Relaxed surfaces of IrCuNi40Te32 (Pm)

Miller indices refer to the conventional cell with roughly a = 15.0 Å, b = 7.5 Å, c = 12.4 Å, beta = 89.5°. A slab's termination, or an adsorbate's site, needn't be the most stable one. Unless it was free, the lattice is the bulk crystal's, which may come from another functional.

A (001) slab (1 Cu, 1 Ir, 40 Ni and 32 Te atoms, net moment 1 μB), relaxed in r2SCAN with the first 24 atoms held:
74
Lattice="7.5159 0 0 0 14.9879 0 0 0 24.1159" pbc="T T F"
Ni 3.758 12.189 10.646
Te 1.877 2.81 10.695
Te 5.639 2.81 10.695
Ni 0 4.696 10.711
Ni 3.758 4.694 10.711
Te 1.879 6.544 10.693
Te 5.636 6.544 10.693
Te 1.877 10.304 10.66
Te 5.639 10.304 10.66
Ni 0 12.19 10.695
Te 1.883 14.029 10.664
Te 5.633 14.029 10.664
Ni 1.859 10.104 13.247
Ni 5.657 10.104 13.247
Te 3.758 11.999 13.225
Te 0 0.798 13.333
Te 3.758 0.759 13.325
Ni 1.875 2.647 13.303
Ni 5.641 2.647 13.303
Te 0 4.516 13.314
Te 3.758 4.514 13.322
Te 0 8.27 13.332
Te 3.758 8.304 13.331
Te 0 12.027 13.317
Te 0 4.664 7.192
Te 3.758 4.667 7.195
Te 0 12.161 7.153
Te 3.758 12.154 7.158
Te 0 0.945 7.335
Te 3.758 0.951 7.317
Te 0 8.423 7.328
Te 3.758 8.419 7.31
Ni 1.876 12.185 8.819
Ni 5.64 12.185 8.819
Ni 0 2.848 8.932
Ni 3.758 2.845 8.926
Ni 1.879 4.692 8.859
Ni 5.637 4.692 8.859
Ni 0 6.508 8.908
Ni 3.758 6.513 8.904
Ni 0 10.347 8.903
Ni 3.758 10.333 8.893
Ni 0 13.998 8.886
Ni 3.758 14.004 8.871
Ni 1.885 0.928 8.985
Ni 5.631 0.928 8.985
Ni 1.884 8.412 8.979
Ni 5.632 8.412 8.979
Ni 3.758 13.89 14.946
Ni 0 6.426 15.033
Ni 3.758 6.413 15.001
Ni 1.87 12.009 14.986
Ni 5.646 12.009 14.986
Ni 0 13.921 15.027
Ni 1.893 0.805 15.119
Ni 5.623 0.805 15.119
Ni 1.901 4.49 15.086
Ni 5.615 4.49 15.086
Ni 1.851 8.34 15.125
Ni 5.665 8.34 15.125
Ni 3.758 10.104 15.086
Ni 0 2.586 15.171
Ni 3.758 2.636 15.16
Ni 0 10.166 15.168
Cu 0 4.559 16.68
Te 1.929 6.438 16.719
Te 5.587 6.438 16.719
Ir 3.758 12.044 16.721
Te 1.849 13.906 16.758
Te 5.667 13.906 16.758
Te 1.904 2.636 16.868
Te 5.612 2.636 16.868
Te 1.86 10.158 16.9
Te 5.656 10.158 16.9

A (001) slab (1 Cu, 1 Ir, 40 Ni and 32 Te atoms, net moment 1.1 μB), relaxed in r2SCAN with the first 38 atoms held:
74
Lattice="7.5159 0 0 0 14.9879 0 0 0 24.1159" pbc="T T F"
Te 1.904 2.636 5.998
Te 5.612 2.636 5.998
Te 1.86 10.158 5.966
Te 5.656 10.158 5.966
Te 1.929 6.438 6.147
Te 5.587 6.438 6.147
Ir 3.758 12.044 6.145
Te 1.849 13.906 6.108
Te 5.667 13.906 6.108
Cu 0 4.559 6.186
Ni 1.893 0.805 7.747
Ni 5.623 0.805 7.747
Ni 0 2.586 7.695
Ni 3.758 2.636 7.706
Ni 1.851 8.34 7.741
Ni 5.665 8.34 7.741
Ni 0 10.166 7.698
Ni 1.901 4.49 7.78
Ni 5.615 4.49 7.78
Ni 0 6.426 7.833
Ni 3.758 10.104 7.78
Ni 0 13.921 7.839
Ni 3.758 6.413 7.864
Ni 1.87 12.009 7.88
Ni 5.646 12.009 7.88
Ni 3.758 13.89 7.92
Te 0 0.798 9.532
Te 3.758 0.759 9.541
Te 3.758 4.514 9.544
Te 0 8.27 9.534
Te 3.758 8.304 9.534
Te 0 12.027 9.549
Ni 1.875 2.647 9.562
Ni 5.641 2.647 9.562
Te 0 4.516 9.552
Ni 1.859 10.104 9.619
Ni 5.657 10.104 9.619
Te 3.758 11.999 9.64
Te 1.879 2.804 12.17
Te 5.637 2.804 12.17
Ni 0 4.689 12.164
Ni 3.758 4.68 12.168
Te 1.881 6.54 12.162
Te 5.635 6.54 12.162
Te 1.875 10.301 12.205
Te 5.641 10.301 12.205
Ni 0 12.179 12.196
Ni 3.758 12.184 12.216
Te 1.878 14.025 12.18
Te 5.638 14.025 12.18
Ni 1.884 0.919 13.872
Ni 5.632 0.919 13.872
Ni 0 2.842 13.932
Ni 3.758 2.838 13.942
Ni 1.884 8.406 13.882
Ni 5.632 8.406 13.882
Ni 1.879 4.69 14.004
Ni 5.637 4.69 14.004
Ni 0 6.507 13.95
Ni 3.758 6.511 13.955
Ni 0 10.34 13.969
Ni 3.758 10.33 13.97
Ni 1.876 12.187 14.041
Ni 5.64 12.187 14.041
Ni 0 13.999 13.97
Ni 3.758 14.003 13.977
Te 0 0.941 15.525
Te 3.758 0.941 15.542
Te 0 8.416 15.536
Te 3.758 8.416 15.551
Te 0 4.662 15.668
Te 3.758 4.665 15.667
Te 0 12.164 15.705
Te 3.758 12.158 15.698

A (001) slab with H added as an adsorbate (1 Cu, 1 H, 1 Ir, 40 Ni and 32 Te atoms, net moment 0.8 μB), relaxed in r2SCAN with the first 36 atoms held:
75
Lattice="7.5159 0 0 0 14.9879 0 0 0 24.1159" pbc="T T F"
Te 0 4.664 5.942
Te 3.758 4.667 5.945
Te 0 12.161 5.903
Te 3.758 12.154 5.908
Te 0 0.945 6.085
Te 3.758 0.951 6.067
Te 0 8.423 6.078
Te 3.758 8.419 6.06
Ni 1.879 4.692 7.609
Ni 5.637 4.692 7.609
Ni 3.758 10.333 7.643
Ni 1.876 12.185 7.569
Ni 5.64 12.185 7.569
Ni 0 13.998 7.636
Ni 3.758 14.004 7.621
Ni 1.885 0.928 7.735
Ni 5.631 0.928 7.735
Ni 0 2.848 7.682
Ni 3.758 2.845 7.676
Ni 0 6.508 7.658
Ni 3.758 6.513 7.654
Ni 1.884 8.412 7.729
Ni 5.632 8.412 7.729
Ni 0 10.347 7.653
Te 1.877 2.81 9.445
Te 5.639 2.81 9.445
Te 1.879 6.544 9.443
Te 5.636 6.544 9.443
Te 1.877 10.304 9.41
Te 5.639 10.304 9.41
Ni 0 12.19 9.445
Ni 3.758 12.189 9.396
Te 1.883 14.029 9.414
Te 5.633 14.029 9.414
Ni 0 4.696 9.461
Ni 3.758 4.694 9.461
Ni 1.863 10.089 12.009
Ni 5.653 10.089 12.009
Te 3.758 11.991 11.998
Te 0 0.779 12.088
Te 3.758 0.789 12.073
Ni 1.87 2.642 12.065
Ni 5.646 2.642 12.065
Te 0 4.511 12.063
Te 3.758 4.52 12.076
Te 0 8.289 12.069
Te 3.758 8.277 12.085
Te 0 12.029 12.068
Ni 1.879 12.011 13.738
Ni 5.637 12.011 13.738
Ni 3.758 13.888 13.696
Ni 1.9 4.49 13.837
Ni 5.616 4.49 13.837
Ni 0 6.43 13.775
Ni 3.758 6.406 13.766
Ni 3.758 10.099 13.838
Ni 0 13.913 13.774
Ni 1.895 0.804 13.865
Ni 5.621 0.804 13.865
Ni 0 2.58 13.922
Ni 3.758 2.644 13.918
Ni 1.852 8.319 13.866
Ni 5.664 8.319 13.866
Ni 0 10.166 13.892
Cu 0 4.558 15.431
Te 1.923 6.432 15.477
Te 5.593 6.432 15.477
Ir 3.758 12.039 15.547
Te 1.841 13.913 15.505
Te 5.675 13.913 15.505
Te 1.9 2.634 15.617
Te 5.616 2.634 15.617
Te 1.847 10.137 15.636
Te 5.669 10.137 15.636
H 3.758 12.046 17.132

A (001) slab with S added as an adsorbate (1 Cu, 1 Ir, 40 Ni, 1 S and 32 Te atoms, net moment 0.5 μB), relaxed in r2SCAN with the first 36 atoms held:
75
Lattice="7.5159 0 0 0 14.9879 0 0 0 24.1159" pbc="T T F"
Te 0 4.664 5.942
Te 3.758 4.667 5.945
Te 0 12.161 5.903
Te 3.758 12.154 5.908
Te 0 0.945 6.085
Te 3.758 0.951 6.067
Te 0 8.423 6.078
Te 3.758 8.419 6.06
Ni 1.879 4.692 7.609
Ni 5.637 4.692 7.609
Ni 3.758 10.333 7.643
Ni 1.876 12.185 7.569
Ni 5.64 12.185 7.569
Ni 0 13.998 7.636
Ni 3.758 14.004 7.621
Ni 1.885 0.928 7.735
Ni 5.631 0.928 7.735
Ni 0 2.848 7.682
Ni 3.758 2.845 7.676
Ni 0 6.508 7.658
Ni 3.758 6.513 7.654
Ni 1.884 8.412 7.729
Ni 5.632 8.412 7.729
Ni 0 10.347 7.653
Te 1.877 2.81 9.445
Te 5.639 2.81 9.445
Te 1.879 6.544 9.443
Te 5.636 6.544 9.443
Te 1.877 10.304 9.41
Te 5.639 10.304 9.41
Ni 0 12.19 9.445
Ni 3.758 12.189 9.396
Te 1.883 14.029 9.414
Te 5.633 14.029 9.414
Ni 0 4.696 9.461
Ni 3.758 4.694 9.461
Ni 1.876 2.648 12.049
Ni 5.64 2.648 12.049
Te 0 8.283 12.035
Ni 1.877 10.121 12.017
Ni 5.639 10.121 12.017
Te 3.758 11.992 12.017
Te 0 0.801 12.053
Te 3.758 0.771 12.085
Te 0 4.516 12.054
Te 3.758 4.526 12.066
Te 3.758 8.298 12.071
Te 0 12.017 12.068
Ni 3.758 6.413 13.748
Ni 0 13.915 13.704
Ni 1.89 0.829 13.837
Ni 5.626 0.829 13.837
Ni 1.9 4.495 13.827
Ni 5.616 4.495 13.827
Ni 0 6.431 13.755
Ni 1.861 8.305 13.824
Ni 5.655 8.305 13.824
Ni 0 10.152 13.836
Ni 1.914 11.995 13.811
Ni 5.602 11.995 13.811
Ni 3.758 13.856 13.764
Ni 0 2.588 13.911
Ni 3.758 2.656 13.908
Ni 3.758 10.142 13.913
Cu 0 4.566 15.424
Te 1.924 6.439 15.463
Te 5.592 6.439 15.463
Te 1.811 13.935 15.452
Te 5.705 13.935 15.452
Te 1.903 2.64 15.609
Te 5.613 2.64 15.609
Te 1.817 10.11 15.586
Te 5.699 10.11 15.586
Ir 3.758 12.072 15.836
S 3.758 12.072 18.006

A (001) slab with S added as an adsorbate (1 Cu, 1 Ir, 40 Ni, 1 S and 32 Te atoms, net moment 1.8 μB), relaxed in r2SCAN with the first 36 atoms held:
75
Lattice="7.5159 0 0 0 14.9879 0 0 0 24.1159" pbc="T T F"
Te 0 4.664 5.942
Te 3.758 4.667 5.945
Te 0 12.161 5.903
Te 3.758 12.154 5.908
Te 0 0.945 6.085
Te 3.758 0.951 6.067
Te 0 8.423 6.078
Te 3.758 8.419 6.06
Ni 1.879 4.692 7.609
Ni 5.637 4.692 7.609
Ni 3.758 10.333 7.643
Ni 1.876 12.185 7.569
Ni 5.64 12.185 7.569
Ni 0 13.998 7.636
Ni 3.758 14.004 7.621
Ni 1.885 0.928 7.735
Ni 5.631 0.928 7.735
Ni 0 2.848 7.682
Ni 3.758 2.845 7.676
Ni 0 6.508 7.658
Ni 3.758 6.513 7.654
Ni 1.884 8.412 7.729
Ni 5.632 8.412 7.729
Ni 0 10.347 7.653
Te 1.877 2.81 9.445
Te 5.639 2.81 9.445
Te 1.879 6.544 9.443
Te 5.636 6.544 9.443
Te 1.877 10.304 9.41
Te 5.639 10.304 9.41
Ni 0 12.19 9.445
Ni 3.758 12.189 9.396
Te 1.883 14.029 9.414
Te 5.633 14.029 9.414
Ni 0 4.696 9.461
Ni 3.758 4.694 9.461
Ni 1.846 2.668 12.049
Ni 1.92 10.129 12.009
Ni 5.624 10.153 12.045
Te 3.766 11.989 12.002
Te 3.727 0.798 12.058
Te 7.484 0.794 12.081
Ni 5.622 2.659 12.051
Te 3.744 4.533 12.067
Te 7.506 4.522 12.057
Te 0.03 8.305 12.06
Te 3.76 8.321 12.096
Te 7.47 12.046 12.095
Ni 1.869 12.036 13.716
Ni 3.733 13.899 13.683
Ni 1.86 0.843 13.838
Ni 1.894 4.499 13.834
Ni 5.605 4.482 13.824
Ni 0.026 6.435 13.764
Ni 3.745 6.411 13.754
Ni 5.675 8.229 13.754
Ni 0.056 10.168 13.83
Ni 7.403 13.922 13.761
Ni 5.579 0.831 13.851
Ni 7.491 2.597 13.916
Ni 3.738 2.655 13.909
Ni 1.892 8.342 13.865
Ni 5.594 11.932 13.947
Ni 3.847 10.124 14.02
Cu 7.513 4.567 15.423
Te 1.761 13.945 15.426
Te 1.928 6.442 15.476
Te 5.594 6.406 15.452
Te 5.605 13.983 15.524
Te 1.883 2.643 15.609
Te 5.594 2.645 15.611
Te 5.798 9.961 15.606
Te 1.84 10.164 15.626
Ir 3.626 12.175 15.641
S 4.676 11.229 17.443
